Relaxed crystal structures

La2ThGe2 (P4/mbm), relaxed in r2SCAN:
{"group": "P4/mbm", "cell": {"a": 8.233, "c": 4.231}, "sites": [["Th", "2a", 0, 0, 0], ["La", "4h", 0.1465, 0.6465, 0.5], ["Ge", "4g", 0.3414, 0.8414, 0]]}

Y2ThGe2 (P4/mbm), relaxed in r2SCAN:
{"group": "P4/mbm", "cell": {"a": 8.045, "c": 3.943}, "sites": [["Th", "2a", 0, 0, 0], ["Y", "4h", 0.1548, 0.6548, 0.5], ["Ge", "4g", 0.352, 0.852, 0]]}

Ba2Th3Ge4 (P-3m1), relaxed in r2SCAN:
{"group": "P-3m1", "cell": {"a": 4.394, "c": 18.991}, "sites": [["Th", "1a", 0, 0, 0], ["Ge", "2d", "1/3", "2/3", 0.0907], ["Th", "2d", "2/3", "1/3", 0.1831], ["Ge", "2c", 0, 0, 0.271], ["Ba", "2d", "1/3", "2/3", 0.3746]]}

Li2BaTh3Ge4 (R-3m), relaxed in r2SCAN:
{"group": "R-3m", "cell": {"a": 4.437, "c": 46.28}, "sites": [["Th", "3a", 0, 0, 0], ["Ba", "3b", 0, 0, 0.5], ["Ge", "6c", 0, 0, 0.2961], ["Th", "6c", 0, 0, 0.4069], ["Ge", "6c", 0, 0, 0.1127], ["Li", "6c", 0, 0, 0.2179]]}

BaTh3Cu2Ge4 (R-3m), relaxed in r2SCAN:
{"group": "R-3m", "cell": {"a": 4.317, "c": 47.134}, "sites": [["Th", "3a", 0, 0, 0], ["Ba", "3b", 0, 0, 0.5], ["Ge", "6c", 0, 0, 0.296], ["Th", "6c", 0, 0, 0.408], ["Ge", "6c", 0, 0, 0.1148], ["Cu", "6c", 0, 0, 0.2202]]}

BaTh3Ag2Ge4 (R-3m), relaxed in r2SCAN:
{"group": "R-3m", "cell": {"a": 4.458, "c": 46.665}, "sites": [["Th", "3a", 0, 0, 0], ["Ba", "3b", 0, 0, 0.5], ["Ge", "6c", 0, 0, 0.2967], ["Th", "6c", 0, 0, 0.4062], ["Ge", "6c", 0, 0, 0.1125], ["Ag", "6c", 0, 0, 0.2183]]}

BaTh3Au2Ge4 (R-3m), relaxed in r2SCAN:
{"group": "R-3m", "cell": {"a": 4.429, "c": 47.049}, "sites": [["Th", "3a", 0, 0, 0], ["Ba", "3b", 0, 0, 0.5], ["Ge", "6c", 0, 0, 0.2968], ["Th", "6c", 0, 0, 0.4062], ["Ge", "6c", 0, 0, 0.1133], ["Au", "6c", 0, 0, 0.2187]]}
